Relaxed structures from a DFT study of interstitial F at the Σ9 (221)[1-10] symmetric tilt grain boundary in CsCl-type NiAl

They can include metastable forms and reference structures, such as a clean host or a free molecule. Learned potentials proposed many of the starting structures, and made any amorphous part.

A bicrystal and its third vector (84 Al, 1 F and 84 Ni atoms), relaxed in r2SCAN:
169
Lattice="6.075 6.075 -0.0003 -6.075 6.075 0.0059 -0.0142 0.0129 27.8116" pbc="T T T"
Al -4.054 4.286 0.309
Al 0.001 4.286 0.312
Al 4.048 4.288 0.305
Ni -0.002 2.101 1.284
Ni -0.003 6.517 1.344
Ni 4.049 6.515 1.344
Ni -2.027 8.18 1.282
Ni 2.025 8.178 1.283
Ni -4.05 6.514 1.35
Al -2.026 5.577 2.283
Al 2.022 5.584 2.283
Al 0 11.658 2.284
Al -2.025 2.734 2.745
Al 2.023 2.738 2.738
Ni -4.051 4.201 2.741
Ni -0.002 4.201 2.742
Ni 4.049 4.206 2.731
Al -0.001 8.814 2.738
Ni 0.003 1.587 3.663
Ni -2.027 7.664 3.652
Ni 2.02 7.664 3.661
Al -4.049 6.259 4.012
Al -0.004 6.261 4.005
Al 4.049 6.26 4.005
Ni -2.025 4.798 4.531
Ni 2.017 4.809 4.531
Ni 0.005 10.885 4.536
Al -0.003 3.515 5.044
Al -2.026 9.6 5.026
Al 2.025 9.592 5.044
Ni -2.026 2.155 5.444
Ni 2.026 2.165 5.433
Ni -0.003 8.243 5.437
Al -2.027 6.876 5.944
Al 0.001 0.801 5.962
Al 2.022 6.877 5.956
Ni -4.046 5.541 6.412
Ni -0.006 5.544 6.409
Ni 4.048 5.538 6.404
Al -2.027 4.175 6.912
Al 2.018 4.19 6.907
Al 0.003 10.265 6.919
Ni -0.004 2.826 7.417
Ni -2.029 8.915 7.363
Ni 2.027 8.9 7.416
Al -4.054 7.571 7.848
Al -0.002 7.573 7.839
Al 4.051 7.557 7.847
Ni -2.029 6.206 8.333
Ni 0.008 0.14 8.39
Ni 2.015 6.215 8.368
Al -4.045 4.862 8.799
Al -0.012 4.864 8.792
Al 4.052 4.861 8.792
Ni -2.029 3.524 9.306
Ni 2.01 3.572 9.286
Ni 0.014 9.632 9.313
Al -2.025 8.229 9.692
Al 0 2.126 9.803
Al 2.023 8.196 9.799
Ni -4.033 6.844 10.181
Ni -0.015 6.846 10.164
Ni 4.043 6.836 10.163
Al -2.027 5.541 10.846
Al 2.02 5.595 10.902
Al 0.003 11.663 10.918
Ni -4.041 4.113 11.11
Ni -0.009 4.137 11.105
Ni 4.042 4.101 11.121
Al 2.009 2.81 11.596
Al -2.007 2.803 11.66
Al 0.018 8.862 11.657
Ni -2.023 7.666 11.961
Ni 0.023 1.764 12.39
Ni 2.065 7.808 12.369
Ni -4.066 6.208 12.516
Ni 0.015 6.23 12.51
Ni 4.077 6.224 12.49
Al -1.86 10.015 13.539
Al -0.013 3.869 13.62
Al -2.026 5.758 13.62
Al 2.035 9.952 13.6
Al 2.053 5.742 13.668
Al 0.01 11.895 13.705
F -2.491 8.428 14.148
Al 0.27 7.905 14.238
Al 4.025 7.893 14.235
Al 1.773 1.835 14.301
Ni -2.041 4.021 15.209
Ni -0.067 5.734 15.205
Ni 0.015 10.084 15.199
Ni 1.857 4.092 15.322
Ni 4.023 5.623 15.277
Ni -4.065 5.692 15.252
Al -0.037 0.509 16.24
Al -2.062 6.587 16.224
Al 1.997 6.567 16.22
Al -0.061 3.366 16.712
Ni -4.109 7.997 16.726
Ni -0.032 7.98 16.658
Ni 4.013 7.963 16.672
Al 2.005 9.436 16.663
Al -2.054 9.457 16.769
Ni -2.072 4.513 17.604
Ni -0.018 10.588 17.587
Ni 2.002 4.513 17.658
Al -0.036 5.919 17.935
Al -4.083 5.918 17.951
Al 4.021 5.922 17.965
Ni -0.035 1.291 18.491
Ni -2.059 7.369 18.477
Ni 1.992 7.359 18.471
Al -2.061 2.578 18.979
Al 1.992 2.578 19.016
Al -0.032 8.655 18.97
Ni -0.038 3.944 19.386
Ni -2.053 10.015 19.404
Ni 1.992 10.009 19.381
Al -2.06 5.299 19.899
Al 1.994 5.304 19.924
Al -0.03 11.369 19.898
Ni -0.035 6.636 20.344
Ni -4.085 6.628 20.369
Ni 4.026 6.637 20.364
Al -0.032 1.919 20.866
Al -2.058 7.989 20.867
Al 1.993 7.989 20.856
Ni -2.056 3.271 21.347
Ni -0.034 9.343 21.338
Ni 1.991 3.272 21.371
Al -4.083 4.603 21.788
Al -0.033 4.613 21.791
Al 4.02 4.608 21.796
Ni -2.06 5.962 22.31
Ni 1.996 5.968 22.321
Ni -0.03 12.039 22.312
Al -4.081 7.311 22.75
Al -0.034 7.314 22.733
Al 4.021 7.315 22.742
Ni 1.993 8.628 23.249
Ni -0.029 2.559 23.254
Ni -2.057 8.628 23.261
Al -2.056 3.973 23.727
Al 1.995 3.976 23.736
Al -0.032 10.044 23.723
Ni -4.083 5.321 24.108
Ni -0.033 5.331 24.109
Ni 4.023 5.326 24.111
Al -0.029 0.517 24.83
Al -2.059 6.591 24.835
Al 1.996 6.592 24.832
Ni -0.031 8.056 25.041
Ni 4.023 8.061 25.044
Ni -4.083 8.06 25.052
Al -0.03 3.296 25.596
Al -2.056 9.365 25.601
Al 1.994 9.366 25.593
Ni -0.031 10.461 26.246
Ni -2.056 4.386 26.25
Ni 1.996 4.387 26.255
Ni -4.08 5.989 26.42
Ni -0.03 5.989 26.422
Ni 4.02 5.993 26.42
Al -2.054 2.289 27.532
Al 1.994 2.288 27.531
Al -0.03 8.364 27.528
Al -0.029 0.348 27.574
Al -2.055 6.422 27.58
Al 1.995 6.424 27.575

A bicrystal and its third vector (84 Al and 84 Ni atoms), relaxed in r2SCAN:
168
Lattice="6.075 6.075 0 -6.075 6.075 0 0 0 27.7151" pbc="T T T"
Al -4.05 4.291 0.311
Al 0 4.291 0.311
Al 4.05 4.291 0.311
Ni 0 2.107 1.282
Ni -4.05 6.519 1.345
Ni 0 6.519 1.345
Ni 4.05 6.519 1.345
Ni -2.025 8.182 1.282
Ni 2.025 8.182 1.282
Al -2.025 5.583 2.283
Al 2.025 5.583 2.283
Al 0 11.658 2.283
Al -2.025 2.74 2.742
Al 2.025 2.74 2.742
Ni -4.05 4.205 2.739
Ni 0 4.205 2.739
Ni 4.05 4.205 2.739
Al 0 8.815 2.742
Ni 0 1.589 3.656
Ni -2.025 7.664 3.656
Ni 2.025 7.664 3.656
Al -4.05 6.261 4.006
Al 0 6.261 4.006
Al 4.05 6.261 4.006
Ni -2.025 4.808 4.533
Ni 2.025 4.808 4.533
Ni 0 10.883 4.533
Al 0 3.519 5.037
Al -2.025 9.594 5.037
Al 2.025 9.594 5.037
Ni -2.025 2.164 5.438
Ni 2.025 2.164 5.438
Ni 0 8.239 5.438
Al 0 0.803 5.952
Al -2.025 6.878 5.952
Al 2.025 6.878 5.952
Ni -4.05 5.541 6.406
Ni 0 5.541 6.406
Ni 4.05 5.541 6.406
Al -2.025 4.186 6.912
Al 2.025 4.186 6.912
Al 0 10.26 6.912
Ni 0 2.83 7.401
Ni -2.025 8.905 7.401
Ni 2.025 8.905 7.401
Al -4.05 7.567 7.839
Al 0 7.567 7.839
Al 4.05 7.567 7.839
Ni 0 0.137 8.362
Ni -2.025 6.212 8.362
Ni 2.025 6.212 8.362
Al -4.05 4.863 8.789
Al 0 4.863 8.789
Al 4.05 4.863 8.789
Ni -2.025 3.545 9.3
Ni 2.025 3.545 9.3
Ni 0 9.62 9.3
Al 0 2.128 9.776
Al -2.025 8.203 9.776
Al 2.025 8.203 9.776
Ni -4.05 6.852 10.158
Ni 0 6.852 10.158
Ni 4.05 6.852 10.158
Al -2.025 5.583 10.877
Al 2.025 5.583 10.877
Al 0 11.658 10.877
Ni -4.05 4.115 11.092
Ni 0 4.115 11.092
Ni 4.05 4.115 11.092
Al -2.025 2.809 11.644
Al 2.025 2.809 11.644
Al 0 8.884 11.644
Ni 0 1.711 12.295
Ni -2.025 7.786 12.295
Ni 2.025 7.786 12.295
Ni -4.05 6.183 12.468
Ni 0 6.183 12.468
Ni 4.05 6.183 12.468
Al 0 3.808 13.578
Al -2.025 5.748 13.62
Al 2.025 5.748 13.62
Al -2.025 9.883 13.578
Al 2.025 9.883 13.578
Al 0 11.823 13.62
Al -4.05 7.859 14.168
Al 0 7.859 14.168
Al 4.05 7.859 14.168
Ni -2.025 3.968 15.139
Ni 2.025 3.968 15.139
Ni 0 10.043 15.139
Ni -4.05 5.631 15.203
Ni 0 5.631 15.203
Ni 4.05 5.631 15.203
Al 0 0.492 16.141
Al -2.025 6.567 16.141
Al 2.025 6.567 16.141
Al 0 3.335 16.6
Ni -4.05 7.945 16.597
Ni 0 7.945 16.597
Ni 4.05 7.945 16.597
Al -2.025 9.41 16.6
Al 2.025 9.41 16.6
Ni -2.025 4.486 17.514
Ni 2.025 4.486 17.514
Ni 0 10.561 17.514
Al -4.05 5.889 17.863
Al 0 5.889 17.863
Al 4.05 5.889 17.863
Ni 0 1.267 18.391
Ni -2.025 7.342 18.391
Ni 2.025 7.342 18.391
Al -2.025 2.556 18.895
Al 2.025 2.556 18.895
Al 0 8.631 18.895
Ni 0 3.911 19.295
Ni -2.025 9.986 19.295
Ni 2.025 9.986 19.295
Al -2.025 5.272 19.81
Al 2.025 5.272 19.81
Al 0 11.347 19.81
Ni -4.05 6.609 20.263
Ni 0 6.609 20.263
Ni 4.05 6.609 20.263
Al 0 1.889 20.77
Al -2.025 7.964 20.77
Al 2.025 7.964 20.77
Ni -2.025 3.245 21.259
Ni 2.025 3.245 21.259
Ni 0 9.32 21.259
Al -4.05 4.583 21.697
Al 0 4.583 21.697
Al 4.05 4.583 21.697
Ni -2.025 5.938 22.22
Ni 2.025 5.938 22.22
Ni 0 12.013 22.22
Al -4.05 7.286 22.647
Al 0 7.286 22.647
Al 4.05 7.286 22.647
Ni 0 2.53 23.158
Ni -2.025 8.605 23.158
Ni 2.025 8.605 23.158
Al -2.025 3.947 23.634
Al 2.025 3.947 23.634
Al 0 10.022 23.634
Ni -4.05 5.298 24.016
Ni 0 5.298 24.016
Ni 4.05 5.298 24.016
Al 0 0.492 24.734
Al -2.025 6.567 24.734
Al 2.025 6.567 24.734
Ni -4.05 8.035 24.949
Ni 0 8.035 24.949
Ni 4.05 8.035 24.949
Al 0 3.266 25.502
Al -2.025 9.341 25.502
Al 2.025 9.341 25.502
Ni -2.025 4.364 26.153
Ni 2.025 4.364 26.153
Ni 0 10.439 26.153
Ni -4.05 5.967 26.325
Ni 0 5.967 26.325
Ni 4.05 5.967 26.325
Al -2.025 2.267 27.435
Al 2.025 2.267 27.435
Al 0 8.342 27.435
Al 0 0.327 27.478
Al -2.025 6.402 27.478
Al 2.025 6.402 27.478

A bicrystal and its third vector (28 Al, 1 F and 28 Ni atoms), relaxed in r2SCAN:
57
Lattice="4.05 0 -0.0002 2.025 6.075 0.0008 -0.0014 0.004 27.9337" pbc="T T T"
Al 4.045 4.294 0.31
Ni 2.02 0.448 1.347
Ni 4.045 2.111 1.281
Al 2.02 5.585 2.284
Al 2.02 2.741 2.745
Ni 4.045 4.21 2.739
Ni 4.044 1.591 3.656
Al 2.02 0.189 4.011
Ni 2.02 4.813 4.533
Al 4.045 3.523 5.033
Ni 2.02 2.167 5.441
Al 4.044 0.806 5.951
Ni 4.044 5.538 6.416
Al 2.019 4.188 6.917
Ni 4.044 2.842 7.386
Al 2.018 1.493 7.847
Ni 4.043 0.14 8.351
Al 4.043 4.876 8.814
Ni 2.018 3.556 9.313
Al 4.043 2.154 9.712
Ni 2.018 0.789 10.209
Al 2.017 5.531 10.852
Ni 4.042 4.098 11.156
Al 2.018 2.817 11.699
Ni 4.043 1.561 11.964
Ni 2.019 0.179 12.576
Al 4.048 3.951 13.615
Al 2.02 5.708 13.68
F 4.031 2.195 14.238
Al 2.022 1.832 14.395
Ni 4.04 5.7 15.289
Ni 2.014 4.077 15.358
Al 4.041 0.449 16.345
Ni 2.015 1.899 16.807
Al 4.04 3.386 16.862
Ni 2.015 4.497 17.749
Al 4.04 5.915 18.076
Ni 4.04 1.278 18.591
Al 2.015 2.565 19.117
Ni 4.04 3.931 19.509
Al 2.016 5.289 20.034
Ni 2.016 0.55 20.486
Al 4.041 1.905 20.984
Ni 2.016 3.257 21.477
Al 4.041 4.595 21.917
Ni 2.017 5.951 22.438
Al 2.017 1.225 22.865
Ni 4.042 2.543 23.379
Al 2.017 3.96 23.852
Ni 4.042 5.311 24.237
Al 4.042 0.505 24.953
Ni 2.017 1.972 25.167
Al 4.042 3.277 25.721
Ni 2.017 4.378 26.371
Ni 4.042 5.98 26.546
Al 4.042 0.339 27.697
Al 2.017 2.279 27.654
